Relaxed structures from a DFT study of an O vacancy near the interface of amorphous HfO2 on amorphous InGaZnO4

They can include metastable forms and reference structures, such as a clean host or a free molecule. Learned potentials proposed many of the starting structures, and made any amorphous part.

A reaction's end (Ga20HHf40In20O159Zn20, charge +1), relaxed in r2SCAN:
260
Lattice="11 0 0 0 11 0 0 0 26.3517" pbc="T T T"
O 7.864 1.014 0.012
In 1.73 9.273 0.202
O 5.136 0.076 0.442
O 4.33 5.695 0.388
Ga 0.812 4.312 0.719
O 10.261 5.43 0.746
O 3.478 8.268 0.682
In 9.464 2.198 0.928
O 0.488 7.71 0.924
Zn 5.174 2.042 1.03
Zn 6.971 7.513 1.506
O 7.467 9.778 1.514
O 8.916 7.468 1.603
O 7.14 5.448 1.704
O 0.698 10.181 1.817
In 1.791 1.002 1.921
In 4.862 9.582 1.859
In 9.589 9.656 1.851
O 0.65 2.8 1.954
O 1.8 5.317 2.003
Zn 7.224 0.617 2.083
Ga 8.972 5.508 2.146
O 3.58 2.135 2.182
In 3.641 6.569 2.233
O 6.628 2.442 2.286
Ga 0.694 6.784 2.485
O 9.241 0.786 2.589
O 9.18 3.661 2.669
O 5.392 7.737 2.733
O 3.18 10.441 2.799
Zn 2.913 3.748 2.938
Zn 6.197 4.2 2.964
O 2.005 7.816 3.172
O 4.472 4.876 3.417
O 5.798 10.9 3.409
O 10.345 6.031 3.522
Ga 1.645 9.605 3.588
Zn 4.162 0.945 3.727
In 0.062 3.872 3.788
Zn 8.142 2.468 3.914
O 10.201 9.253 3.877
O 1.19 0.555 4.066
O 7.694 6.064 4.478
In 10.169 0.35 4.619
O 1.942 4.047 4.599
In 9.146 7.62 4.665
In 5.786 7.247 4.754
Ga 6.815 10.432 4.846
O 3.681 6.822 4.942
O 7.305 8.707 4.928
O 6.72 3.354 4.964
O 8.147 0.747 5.197
O 10.197 2.623 5.192
O 3.688 1.749 5.394
O 2.07 9.429 5.45
In 3.669 4.797 5.557
Ga 7.286 4.867 5.851
In 2.004 0.619 6.121
Zn 5.376 2.217 6.084
Ga 3.021 8.008 6.143
O 5.967 0.133 6.333
O 5.672 5.658 6.296
O 10.962 10.752 6.515
O 9.967 7.556 6.563
O 4.79 8.486 6.693
Ga 10.644 3.062 6.943
Zn 0.446 8.832 6.855
Ga 7.734 1.021 7.087
O 0.106 4.776 7.415
O 8.355 4.92 7.358
O 1.874 7.454 7.458
Ga 4.897 10.153 7.476
O 3.318 4.478 7.597
Ga 9.792 6.091 7.617
O 0.992 1.926 7.659
O 6.454 2.296 7.684
Zn 5.593 6.982 7.731
O 3.157 10.717 7.736
O 9.19 2.197 7.775
O 8.474 10.625 8.049
Zn 1.779 5.603 8.074
In 10.395 0.437 8.49
O 7.234 7.277 8.707
In 7.781 3.514 8.903
O 0.638 9.585 8.886
O 5.765 10.409 9.058
Zn 2.034 2.272 9.21
Ga 4.22 4.529 9.28
O 4.531 6.461 9.256
O 10.318 6.665 9.346
In 7.598 9.208 9.255
Ga 2.438 10.005 9.303
Zn 5.5 1.364 9.433
O 3.947 2.652 9.601
O 6.09 4.491 10.077
O 2.46 5.353 10.136
Ga 10.946 8.323 10.062
O 3.677 8.918 10.126
O 7.143 2.01 10.265
O 2.207 0.467 10.356
O 10.051 0.986 10.499
O 9.076 3.972 10.533
Ga 3.196 7.117 10.549
In 6.348 6.604 10.559
O 9.331 9.03 10.618
Ga 9.693 5.681 10.781
O 1.313 2.729 11.018
O 1.429 7.865 11.083
O 6.567 8.759 11.14
Ga 4.981 9.785 11.217
In 8.177 0.574 11.294
O 5.15 0.613 11.405
Zn 0.646 0.578 11.55
In 3.462 1.796 11.601
Ga 1.769 4.382 11.642
O 8.22 6.38 11.634
Zn 6.727 3.321 11.71
O 0.062 5.192 11.919
O 4.577 6.709 11.899
O 3.543 3.87 12.2
In 9.912 3.12 12.285
In 8.571 8.405 12.507
O 0.428 9.977 12.656
O 7.9 2.119 12.88
Ga 4.497 5.21 12.909
Ga 1.103 8.3 12.94
O 4.359 9.346 12.946
O 8.165 10.481 13.058
O 10.784 1.542 13.269
O 6.219 4.477 13.252
O 10.438 7.471 13.341
O 2.723 1.029 13.396
O 2.085 6.699 13.484
O 1.262 3.921 13.636
Zn 7.858 5.726 13.608
Zn 5.625 8.254 13.746
O 9.46 4.515 13.945
O 7.303 7.549 13.878
Zn 10.167 10.69 13.863
Hf 0.285 5.719 14.067
Zn 3.266 10.313 14.131
Hf 1.426 2.115 14.436
Hf 7.427 0.966 14.579
O 4.31 5.483 14.775
O 1.926 8.825 14.793
O 5.649 2.252 15.116
Hf 3.059 7.123 15.32
Hf 5.735 4.219 15.398
O 8.932 10.859 15.411
O 0.657 0.316 15.579
O 4.852 8.096 15.642
O 8.423 2.344 15.703
O 7.424 5.232 15.667
O 6.061 10.793 15.682
O 2.878 2.611 15.875
O 0.087 2.789 15.941
O 1.722 5.66 15.864
O 10.256 5.998 15.866
Hf 9.357 4.184 16.08
O 3.312 10.707 16.066
Hf 4.456 1.236 16.486
Hf 9.973 1.125 16.556
Hf 1.353 9.736 16.645
O 7.642 7.913 16.737
Hf 6.041 9.188 16.914
O 10.849 8.279 17.081
O 2.471 7.848 17.22
Hf 0.609 6.411 17.419
Hf 1.765 3.378 17.476
O 5.621 4.437 17.453
O 10.915 4.343 17.647
Hf 7.15 6.121 17.616
O 10.314 10.6 17.849
O 8.45 4.593 17.859
O 5.82 1.389 18.004
Hf 9.084 8.762 18.081
O 9.305 1.95 18.316
O 3.459 2.27 18.258
O 5.447 7.292 18.256
O 7.531 10.077 18.28
O 2.154 10.317 18.364
O 4.941 9.881 18.529
O 2.091 5.174 18.563
O 0.991 2.019 18.686
Hf 5.236 3.123 19.091
O 8.19 7.128 19.062
Hf 3.349 8.604 19.082
H 5.583 7.426 19.214
Hf 9.826 3.737 19.28
O 10.582 6.183 19.288
Hf 6.242 0.147 19.697
Hf 9.782 0.454 19.691
Hf 2.513 0.892 19.694
O 1.556 7.846 19.747
O 9.913 9.105 19.917
O 6.842 2.665 20.159
O 4.566 1.352 20.382
O 4.414 4.339 20.445
O 8.54 4.763 20.393
Hf 1.336 5.816 20.364
O 0.58 0.23 20.646
O 2.984 9.989 20.623
O 8.068 0.099 20.685
O 0.357 4.103 20.711
O 4.184 7.586 20.652
O 9.713 2.206 20.812
Hf 9.203 6.619 20.872
Hf 0.678 9.158 21.124
O 2.317 2.175 21.338
O 5.938 9.926 21.409
Hf 7.526 3.671 21.807
O 0.038 7.076 21.758
O 7.901 7.822 21.783
Hf 0.406 2.34 21.917
Hf 4.434 5.802 21.854
O 6.401 5.336 22.1
O 2.367 5.941 22.055
Hf 4.11 9.254 22.3
Hf 7.902 9.781 22.325
Hf 4.133 2.243 22.373
O 10.054 9.62 22.49
O 2.037 8.698 22.588
O 4.003 0.237 22.848
O 8.813 5.498 22.763
O 6.132 2.493 22.855
O 5.043 7.474 23.124
O 4.026 4.223 23.153
O 8.655 2.93 23.335
O 0.593 0.846 23.423
O 0.397 3.457 23.532
Hf 7.195 6.737 23.525
Hf 1.365 7.014 23.542
O 8.473 0.134 23.918
O 7.316 8.773 24.025
O 3.251 2.097 24.303
Hf 10.347 10.452 24.383
O 6.071 0.31 24.53
Hf 9.605 4.46 24.468
O 3.86 9.28 24.521
Hf 7.266 2.004 24.609
O 10.944 6.073 24.614
O 2.879 6.342 24.647
O 5.801 5.777 24.787
O 0.519 8.672 24.839
Hf 4.079 0.235 24.942
Hf 1.154 2.039 25.014
Hf 3.933 4.321 25.177
O 8.398 6.274 25.161
Hf 4.513 7.403 25.347
O 5.488 3.045 25.714
O 8.156 3.591 25.711
Hf 7.216 10.029 25.748
O 10.763 0.763 25.894
O 10.688 3.26 25.88
O 9.252 9.326 25.91
O 2.203 3.685 25.997
Hf 9.989 7.309 26.007
O 2.33 0.389 26.12
Zn 6.75 4.851 26.256
O 6.075 8.349 26.294

A reaction's end (Ga20HHf40In20O159Zn20, charge +1), relaxed in r2SCAN:
260
Lattice="11 0 0 0 11 0 0 0 26.3517" pbc="T T T"
O 7.901 1.058 0.012
O 6.098 8.354 0.011
In 1.72 9.307 0.266
O 4.346 5.734 0.414
O 5.166 0.072 0.453
Ga 0.812 4.326 0.728
O 3.46 8.277 0.664
O 10.29 5.545 0.83
Zn 5.237 2.026 1.05
In 9.537 2.156 0.962
O 0.273 7.901 1.08
O 7.573 9.8 1.498
Zn 6.988 7.565 1.62
O 7.168 5.468 1.694
O 0.718 10.284 1.827
In 4.827 9.602 1.872
In 9.669 9.596 1.886
In 1.846 1.045 1.962
O 0.668 2.821 1.959
O 1.822 5.366 1.952
Zn 7.277 0.609 2.114
O 3.634 2.156 2.192
O 8.832 7.503 2.201
O 6.667 2.44 2.312
Ga 8.976 5.527 2.263
In 3.644 6.602 2.279
Ga 0.679 6.78 2.497
O 9.273 0.779 2.619
O 9.201 3.662 2.669
O 5.369 7.781 2.772
O 3.169 10.454 2.84
Zn 2.96 3.776 2.926
Zn 6.22 4.213 2.943
O 2.003 7.848 3.124
O 4.506 4.902 3.413
O 5.822 10.896 3.402
O 10.444 5.953 3.612
Ga 1.573 9.621 3.614
Zn 4.19 0.946 3.752
In 0.093 3.855 3.818
Zn 8.151 2.49 3.936
O 10.375 9.291 3.925
O 1.201 0.626 4.094
O 7.687 6.028 4.48
In 9.148 7.63 4.538
In 10.178 0.384 4.637
O 1.989 4.048 4.576
In 5.796 7.252 4.78
O 3.672 6.827 4.931
O 7.322 8.708 4.929
Ga 6.818 10.428 4.86
O 6.716 3.347 4.987
O 8.143 0.747 5.209
O 10.172 2.644 5.208
O 3.699 1.76 5.404
O 2.055 9.442 5.454
In 3.681 4.804 5.569
Ga 7.277 4.864 5.867
In 2.002 0.643 6.125
Zn 5.379 2.226 6.093
Ga 3 8.014 6.129
O 5.961 0.122 6.347
O 5.662 5.665 6.311
O 9.932 7.555 6.487
O 10.954 10.771 6.524
O 4.772 8.486 6.695
Zn 0.4 8.832 6.809
Ga 10.62 3.082 6.962
Ga 7.723 1.022 7.095
O 0.087 4.798 7.408
O 8.343 4.924 7.372
O 1.845 7.465 7.438
Ga 4.873 10.153 7.483
O 3.299 4.509 7.606
Ga 9.77 6.122 7.583
O 0.978 1.949 7.652
O 6.442 2.294 7.699
Zn 5.557 6.988 7.749
O 3.14 10.736 7.727
O 9.174 2.201 7.782
Zn 1.755 5.624 8.072
O 8.451 10.627 8.063
In 10.378 0.441 8.487
O 7.213 7.281 8.703
In 7.774 3.519 8.916
O 0.59 9.577 8.868
O 5.729 10.408 9.081
Zn 2.021 2.277 9.198
Ga 4.191 4.535 9.296
O 4.524 6.453 9.29
O 10.281 6.682 9.331
In 7.582 9.205 9.268
Ga 2.383 9.998 9.266
Zn 5.495 1.398 9.426
O 3.929 2.665 9.585
O 3.644 8.896 10.02
O 6.074 4.481 10.101
Ga 10.911 8.333 10.066
O 2.434 5.374 10.155
O 2.186 0.458 10.331
O 7.148 2.01 10.269
O 10.04 0.987 10.487
O 9.062 3.979 10.54
In 6.347 6.591 10.553
Ga 3.169 7.133 10.56
O 9.295 9.03 10.637
Ga 9.667 5.693 10.77
O 1.329 2.728 11.012
O 1.4 7.883 11.086
O 6.504 8.754 11.14
Ga 4.935 9.841 11.082
In 8.177 0.57 11.294
O 5.136 0.657 11.371
Zn 0.634 0.606 11.54
In 3.432 1.802 11.585
O 8.202 6.391 11.645
Zn 6.698 3.306 11.724
Ga 1.738 4.39 11.656
O 0.019 5.196 11.926
O 4.574 6.714 11.947
O 3.526 3.872 12.191
In 9.847 3.148 12.328
In 8.549 8.41 12.54
O 0.384 9.989 12.622
O 4.214 9.373 12.764
O 7.886 2.121 12.886
Ga 4.498 5.176 12.921
Ga 1.065 8.319 12.939
O 8.152 10.489 13.066
O 10.768 1.566 13.263
O 6.21 4.467 13.283
O 2.711 1.032 13.384
O 10.403 7.484 13.363
Zn 5.505 8.171 13.395
O 2.033 6.687 13.456
O 1.237 3.936 13.623
Zn 7.8 5.754 13.64
Zn 10.158 10.71 13.847
O 7.204 7.576 13.86
O 9.401 4.541 13.975
Hf 0.228 5.714 14.074
Zn 3.263 10.291 14.091
Hf 1.426 2.125 14.421
Hf 7.435 0.968 14.596
O 4.268 5.454 14.785
O 1.857 8.822 14.767
O 5.661 2.268 15.134
Hf 3.007 7.098 15.248
O 4.743 8.171 15.331
O 8.958 10.865 15.415
O 0.693 0.335 15.55
Hf 5.699 4.229 15.455
O 8.434 2.349 15.713
O 7.363 5.282 15.727
O 6.066 10.809 15.671
O 1.675 5.638 15.836
O 2.886 2.584 15.867
O 0.095 2.803 15.94
O 10.216 6 15.894
O 3.343 10.66 16.031
Hf 9.288 4.205 16.135
Hf 4.487 1.197 16.469
Hf 10.014 1.126 16.55
Hf 1.339 9.742 16.628
Hf 5.897 9.03 16.693
O 7.628 8.01 16.765
O 10.866 8.256 17.087
O 2.477 7.835 17.159
Hf 0.603 6.384 17.401
Hf 1.756 3.335 17.458
O 5.567 4.4 17.511
O 10.896 4.326 17.669
Hf 7.029 6.218 17.675
O 10.47 10.583 17.817
O 8.389 4.599 17.907
O 5.31 7.321 17.894
O 5.836 1.375 18
Hf 9.116 8.776 18.083
O 9.323 1.931 18.299
O 3.472 2.236 18.252
O 2.273 10.243 18.326
O 2.11 5.125 18.547
O 5.101 9.848 18.461
O 7.907 10.332 18.495
O 1.027 1.951 18.64
Hf 3.479 8.549 18.898
Hf 5.223 3.058 19.088
O 8.16 7.161 19.08
Hf 9.796 3.719 19.277
O 10.614 6.203 19.29
Hf 9.702 0.394 19.643
Hf 6.323 0.148 19.701
Hf 2.538 0.831 19.67
O 1.752 7.774 19.752
O 9.989 9.002 19.925
O 6.882 2.555 20.116
Hf 1.357 5.762 20.339
O 4.578 1.292 20.367
H 5.386 7.664 20.387
O 8.577 4.768 20.457
O 0.577 0.17 20.596
O 4.44 7.514 20.557
O 3.059 9.912 20.586
O 0.37 4.054 20.698
O 4.47 4.109 20.659
O 9.72 2.162 20.768
O 8.088 0.146 20.858
Hf 9.243 6.649 20.867
Hf 0.773 9.12 21.057
O 2.312 2.11 21.314
O 5.965 9.859 21.37
Hf 7.518 3.569 21.749
O 0.115 7.053 21.738
O 7.905 7.813 21.787
Hf 0.401 2.261 21.878
Hf 4.487 5.659 22.025
O 2.453 5.956 21.995
O 6.474 5.285 22.131
Hf 4.132 2.251 22.333
Hf 4.156 9.306 22.309
Hf 7.947 9.768 22.363
O 10.088 9.559 22.513
O 2.088 8.7 22.585
O 4.076 0.243 22.834
O 6.13 2.466 22.844
O 8.901 5.586 22.812
O 5.051 7.453 23.085
O 8.679 2.881 23.257
O 4.045 4.181 23.27
O 0.603 0.811 23.413
O 0.388 3.405 23.507
Hf 7.245 6.743 23.527
Hf 1.436 7.012 23.507
O 8.515 0.087 23.965
O 7.28 8.76 24.044
O 3.197 2.036 24.248
Hf 9.653 4.403 24.362
Hf 10.385 10.413 24.379
O 6.11 0.304 24.545
O 3.927 9.302 24.513
Hf 7.27 2.011 24.609
O 0.021 6.03 24.597
O 2.94 6.345 24.621
O 5.827 5.803 24.79
Hf 4.111 0.261 24.949
O 0.594 8.608 24.866
Hf 1.174 2.028 25.006
O 8.423 6.349 25.22
Hf 3.981 4.336 25.298
Hf 4.55 7.442 25.355
O 8.148 3.653 25.574
O 5.475 2.977 25.695
Hf 7.265 10.026 25.769
O 10.781 0.762 25.879
O 10.691 3.3 25.899
Hf 10.1 7.266 25.919
O 9.284 9.244 25.889
O 2.222 3.672 26.012
O 2.361 0.392 26.129
Zn 6.918 5.005 26.218

A reaction's end (Ga20HHf40In20O159Zn20, charge +1), relaxed in r2SCAN:
260
Lattice="11 0 0 0 11 0 0 0 26.3517" pbc="T T T"
In 1.637 9.373 0.174
O 5.211 0.056 0.423
O 4.239 5.702 0.372
O 10.232 5.382 0.691
O 3.355 8.291 0.686
Ga 0.806 4.26 0.762
Zn 5.247 2.028 0.999
O 0.311 7.885 1
In 9.036 2.411 1.05
Zn 6.96 7.513 1.47
O 7.533 9.778 1.51
O 7.131 5.417 1.716
O 8.88 7.445 1.694
In 4.829 9.564 1.82
In 9.655 9.655 1.806
O 0.748 10.26 1.885
In 1.864 1.053 1.978
O 1.77 5.421 1.954
O 6.846 2.457 2.094
O 0.925 2.935 2.142
Zn 7.25 0.547 2.216
O 3.716 2.136 2.216
Ga 8.966 5.564 2.19
In 3.631 6.547 2.262
Ga 0.696 6.872 2.47
O 9.241 0.854 2.636
O 5.378 7.735 2.716
O 9.233 3.745 2.755
O 3.234 10.466 2.841
Zn 2.888 3.729 2.93
Zn 6.22 4.115 2.935
O 2.026 7.848 3.188
O 4.5 4.827 3.402
O 5.835 10.889 3.447
O 10.39 6.078 3.537
Ga 1.698 9.633 3.598
Zn 4.215 0.951 3.767
In 0.114 3.977 3.865
O 10.197 9.267 3.861
O 1.23 0.585 4.112
Zn 8.333 2.489 4.092
O 7.732 6.052 4.462
In 10.204 0.315 4.613
O 1.993 4.099 4.64
In 5.817 7.222 4.721
In 9.161 7.633 4.653
O 6.76 3.327 4.93
O 3.719 6.81 4.917
Ga 6.835 10.41 4.898
O 7.312 8.684 4.956
O 10.188 2.666 5.199
O 8.186 0.706 5.256
O 3.719 1.773 5.418
O 2.099 9.434 5.459
In 3.731 4.782 5.554
Ga 7.317 4.852 5.831
In 2.028 0.629 6.136
Zn 5.408 2.202 6.109
Ga 3.04 7.992 6.116
O 5.708 5.645 6.282
O 5.98 0.112 6.377
O 10.979 10.742 6.523
O 9.975 7.551 6.557
O 4.796 8.467 6.708
Zn 0.461 8.817 6.85
Ga 10.647 3.062 6.967
Ga 7.755 0.992 7.127
O 8.379 4.894 7.347
O 0.117 4.777 7.419
O 1.889 7.438 7.427
Ga 4.893 10.124 7.505
O 3.353 4.493 7.596
Ga 9.798 6.094 7.619
O 1.004 1.927 7.653
O 6.486 2.288 7.697
Zn 5.605 6.965 7.728
O 3.167 10.733 7.741
O 9.211 2.177 7.792
Zn 1.8 5.594 8.055
O 8.49 10.597 8.079
In 10.411 0.419 8.499
O 7.262 7.257 8.693
In 7.815 3.502 8.92
O 0.624 9.55 8.881
O 5.768 10.389 9.09
Zn 2.06 2.25 9.196
Ga 4.236 4.508 9.287
O 4.576 6.425 9.279
In 7.627 9.178 9.283
Ga 2.415 9.979 9.275
Zn 5.542 1.385 9.435
O 10.33 6.66 9.352
O 3.966 2.638 9.569
O 3.688 8.871 9.988
O 6.119 4.452 10.092
O 2.465 5.363 10.141
Ga 10.954 8.309 10.093
O 7.208 1.975 10.276
O 2.216 0.427 10.351
O 10.072 0.956 10.502
O 9.104 3.952 10.546
In 6.394 6.566 10.542
Ga 3.212 7.115 10.54
O 9.34 9.013 10.659
Ga 9.708 5.665 10.78
O 1.373 2.704 11.004
O 1.451 7.873 11.109
O 6.544 8.739 11.136
Ga 4.977 9.832 11.055
In 8.219 0.538 11.343
O 5.178 0.649 11.362
Zn 0.661 0.572 11.554
In 3.467 1.774 11.585
Ga 1.779 4.367 11.641
O 8.246 6.378 11.633
Zn 6.741 3.267 11.721
O 0.054 5.165 11.934
O 4.605 6.696 11.928
O 3.585 3.852 12.14
In 9.878 3.124 12.345
In 8.613 8.402 12.568
O 4.246 9.363 12.722
O 0.419 9.972 12.663
O 7.942 2.107 12.914
Ga 4.533 5.155 12.895
Ga 1.109 8.304 12.965
O 8.252 10.481 13.146
O 6.253 4.455 13.249
O 10.839 1.558 13.271
Zn 5.532 8.135 13.33
O 2.793 1.018 13.413
O 10.45 7.452 13.37
O 2.047 6.66 13.502
O 1.327 3.934 13.596
Zn 7.85 5.74 13.609
O 7.229 7.548 13.818
Zn 10.248 10.717 13.933
O 9.438 4.532 13.995
Hf 0.257 5.667 14.082
Zn 3.333 10.264 14.09
Hf 1.492 2.129 14.415
Hf 7.557 0.972 14.67
O 4.277 5.404 14.754
O 1.93 8.821 14.769
O 5.737 2.261 15.155
O 4.728 8.101 15.228
Hf 3.016 7.024 15.274
Hf 5.753 4.225 15.401
O 9.099 10.92 15.526
O 0.804 0.369 15.606
O 7.392 5.331 15.701
O 6.181 10.837 15.692
O 8.53 2.393 15.772
O 2.956 2.586 15.864
O 0.185 2.898 15.896
O 1.707 5.53 15.918
O 10.262 6.032 15.898
O 3.575 10.574 16.053
Hf 9.295 4.276 16.195
Hf 4.523 1.254 16.493
Hf 5.686 9.107 16.622
Hf 1.375 9.711 16.622
Hf 10.16 1.242 16.664
O 7.477 8.173 16.674
O 10.848 8.326 17.02
O 2.449 7.8 17.154
Hf 1.778 3.418 17.409
O 5.576 4.42 17.42
Hf 0.615 6.454 17.422
Hf 6.944 6.33 17.583
O 10.859 4.304 17.73
O 8.349 4.751 17.947
O 5.202 7.34 17.864
Hf 9.04 8.955 17.895
O 10.415 10.64 17.891
O 5.889 1.425 18.024
O 3.484 2.298 18.29
O 2.275 10.254 18.29
O 1.023 1.855 18.364
O 9.293 2.02 18.358
O 5.028 9.854 18.481
O 7.867 10.441 18.539
O 2.117 5.177 18.612
O 8.098 7.328 18.907
Hf 3.473 8.482 19.017
Hf 5.413 3.108 19.05
O 10.564 6.224 19.196
Hf 9.656 3.86 19.367
H 3.6 4.847 19.531
Hf 2.435 0.881 19.556
Hf 6.2 0.016 19.732
Hf 9.552 0.485 19.685
O 1.586 7.847 19.67
O 9.886 8.98 19.842
O 7.054 3.192 20.077
O 4.305 4.585 20.174
O 4.803 1.476 20.428
Hf 1.227 5.828 20.381
O 0.506 0.259 20.517
O 0.391 4.034 20.632
Hf 9.199 7.028 20.608
O 2.98 10.005 20.571
O 8.762 5.062 20.711
O 4.116 7.579 20.688
O 9.68 2.235 20.832
O 7.93 0.234 20.897
Hf 0.718 9.205 21.007
O 2.339 2.114 21.255
O 5.883 9.815 21.389
O 10.994 7.095 21.684
Hf 0.404 2.29 21.878
Hf 7.573 3.838 21.949
Hf 4.37 5.912 21.94
O 7.897 7.785 21.894
O 6.289 5.41 22.03
O 2.287 5.926 22.042
Hf 4.024 9.264 22.284
Hf 4.133 2.196 22.366
O 10.021 9.61 22.375
Hf 7.837 9.787 22.386
O 1.964 8.705 22.539
O 4.012 0.222 22.834
O 6.136 2.573 22.823
O 3.966 4.188 23.08
O 8.469 5.268 23.24
O 4.927 7.503 23.16
O 0.585 0.807 23.362
O 8.7 2.777 23.382
Hf 1.257 7.019 23.515
O 0.36 3.377 23.568
Hf 7.09 6.757 23.598
O 8.466 0.051 23.939
O 7.165 8.801 24.047
O 3.206 2.053 24.275
Hf 10.344 10.36 24.306
O 6.063 0.302 24.47
Hf 9.689 4.251 24.52
O 10.776 6.052 24.526
O 3.748 9.308 24.54
Hf 7.223 1.992 24.586
O 2.785 6.355 24.606
O 5.657 5.745 24.759
O 0.492 8.588 24.811
Hf 4.096 0.237 24.952
Hf 1.154 1.909 25.042
Hf 3.905 4.29 25.141
O 8.133 6.56 25.399
Hf 4.379 7.417 25.394
O 5.425 2.977 25.639
O 8.102 3.61 25.739
O 10.972 0.455 25.828
Hf 7.209 10.034 25.761
O 9.224 9.281 25.876
O 2.143 3.672 25.952
Hf 9.913 7.269 25.998
O 10.645 3.013 26.057
O 2.44 0.458 26.219
Zn 6.819 5.036 26.2
O 7.876 0.996 26.292
O 5.956 8.386 26.345
